Relaxed structures from a DFT study of these cases:
- bulk polar (Pca21) Hf0.5Zr0.5O2; ordered alloy, at -1% biaxial strain in its (111) plane
- bulk hcp Ru; stress-free
- a shorted capacitor of polar (Pca21) Hf0.5Zr0.5O2 (111) between Ru(0001) electrodes; 6 cation planes thick, ordered alloy, at -1% biaxial strain, hcp Ru strained to fit the film, abrupt single-domain model

They can include metastable forms, forms that only their symmetry keeps from distorting, and reference structures, such as a clean host or a free molecule. Many lattices were held, and may come from another functional. Learned potentials proposed many of the starting structures, and made any amorphous part.

The film's bulk crystal (2 Hf, 8 O and 2 Zr atoms), relaxed in r2SCAN+rVV10 with the lattice of its (111) plane held:
12
Lattice="3.7438 2.0956 2.9752 -3.4533 2.0956 2.9752 -0.0019 -4.0691 2.9752" pbc="T T T"
O -0.627 0.392 1.739
O 1.761 1.153 2.776
Zr -0.037 2.066 2.933
Hf -1.671 -0.877 3.129
O -1.749 1.196 3.871
O 0.256 -1.107 3.952
O 2.64 -0.382 5.002
O 0.426 2.077 5.122
O -1.859 -0.894 5.275
Zr -1.404 1.141 5.988
O 0.315 -0.012 6.54
Hf 0.229 0.027 8.774

A periodic stack of film and electrode (12 Hf, 48 O, 42 Ru and 12 Zr atoms), relaxed in r2SCAN+rVV10 with its third lattice vector free:
114
Lattice="-3.4514 6.1647 0 -7.1971 0 0 3.6407 -0.3742 31.0919" pbc="T T T"
Hf -8.846 3.185 0.157
O -3.461 1.976 0.483
O -8.935 5.321 0.918
O -6.852 2.906 0.961
O -0.64 0.399 1.704
O -4.523 3.735 1.912
O -3.281 -0.01 2.067
O -1.827 3.174 2.268
O -5.411 1.154 2.767
Hf -3.516 2.028 2.763
Zr -7.209 2.068 2.909
Zr -8.572 5.219 2.999
Hf -5.106 5.284 3.097
O -6.849 4.064 3.525
O -1.747 1.194 3.828
O -3.18 5.066 3.905
O -4.071 2.514 4.649
O -7.975 5.794 4.968
O -6.754 2.082 5.085
O -5.287 5.275 5.246
O -1.671 3.261 5.691
Hf -6.944 4.101 5.77
Zr -3.471 4.167 5.874
Zr -1.388 1.147 5.951
Hf -5.107 1.226 6.07
O 0.342 -0.006 6.497
O -5.184 3.29 6.802
O -3.181 1.018 6.884
O -7.522 4.594 7.649
O -0.782 1.734 7.927
O -3.006 4.173 8.047
O -5.292 1.205 8.216
O -5.129 5.361 8.636
Hf 0.242 0.031 8.738
Zr -3.478 0.095 8.855
Zr -4.84 3.251 8.924
Hf -1.362 3.323 9.044
O -3.112 2.087 9.474
O -8.652 5.387 9.787
O -6.631 3.114 9.868
O -0.355 0.541 10.613
O -4.205 3.874 10.853
O -3.006 0.073 11.018
O -1.539 3.311 11.2
O -5.131 1.283 11.606
Hf -3.213 2.128 11.68
Zr -6.945 2.174 11.812
Zr -8.278 5.333 11.909
Hf -4.797 5.404 12.048
O -6.521 4.17 12.482
O -1.5 1.319 12.763
O -2.87 5.309 12.864
O -3.907 2.79 13.442
O -7.563 5.989 13.834
O -6.52 2.147 13.964
O -4.967 5.444 14.252
O -1.34 3.493 14.463
Hf -6.659 4.23 14.671
Zr -3.199 4.214 14.827
Hf -4.837 1.349 14.897
Zr -1.056 1.285 14.869
O 0.739 0.116 15.481
O -2.935 1.73 15.564
O -5.007 3.35 15.622
Ru 1.335 0.431 17.546
Ru -3.106 1.392 17.601
Ru -0.589 2.31 17.647
Ru -5.2 3.201 17.65
Ru -7.237 4.901 17.614
Ru -2.555 4.037 17.705
Ru -4.619 5.788 17.68
Ru -4.725 1.662 19.64
Ru -2.71 -0.098 19.683
Ru -0.105 0.801 19.694
Ru -2.114 2.543 19.713
Ru -6.744 3.45 19.707
Ru -4.128 4.314 19.718
Ru -1.539 5.196 19.718
Ru 1.439 0.514 21.801
Ru -3.191 1.381 21.794
Ru -0.577 2.268 21.81
Ru -5.191 3.137 21.799
Ru -2.598 4.026 21.82
Ru -7.201 4.907 21.812
Ru -4.621 5.787 21.809
Ru -0.091 0.785 23.944
Ru -2.124 2.543 23.945
Ru -2.708 -0.1 23.953
Ru -4.725 1.667 23.962
Ru 0.472 3.436 23.968
Ru -4.145 4.295 23.96
Ru -1.535 5.19 23.977
Ru -0.584 2.259 26.046
Ru 1.429 0.491 26.107
Ru -3.178 1.383 26.052
Ru -5.207 3.127 26.103
Ru -2.578 4.012 26.077
Ru 0.001 4.905 26.133
Ru -4.593 5.79 26.052
Ru -2.604 -0.016 28.105
Ru -0.093 0.765 28.085
Ru -4.699 1.61 28.128
Ru -2.086 2.547 28.055
Ru -4.108 4.281 28.074
Ru 0.433 3.416 28.176
Ru -1.599 5.157 28.201
O -4.078 4.016 30.044
O -1.923 0.671 30.24
O 2.589 1.229 30.179
O 0.407 3.765 30.289
O -1.752 4.905 30.606
Hf 0.155 5.752 30.948
Zr -1.494 2.768 30.963
Zr -3.612 5.758 31.023
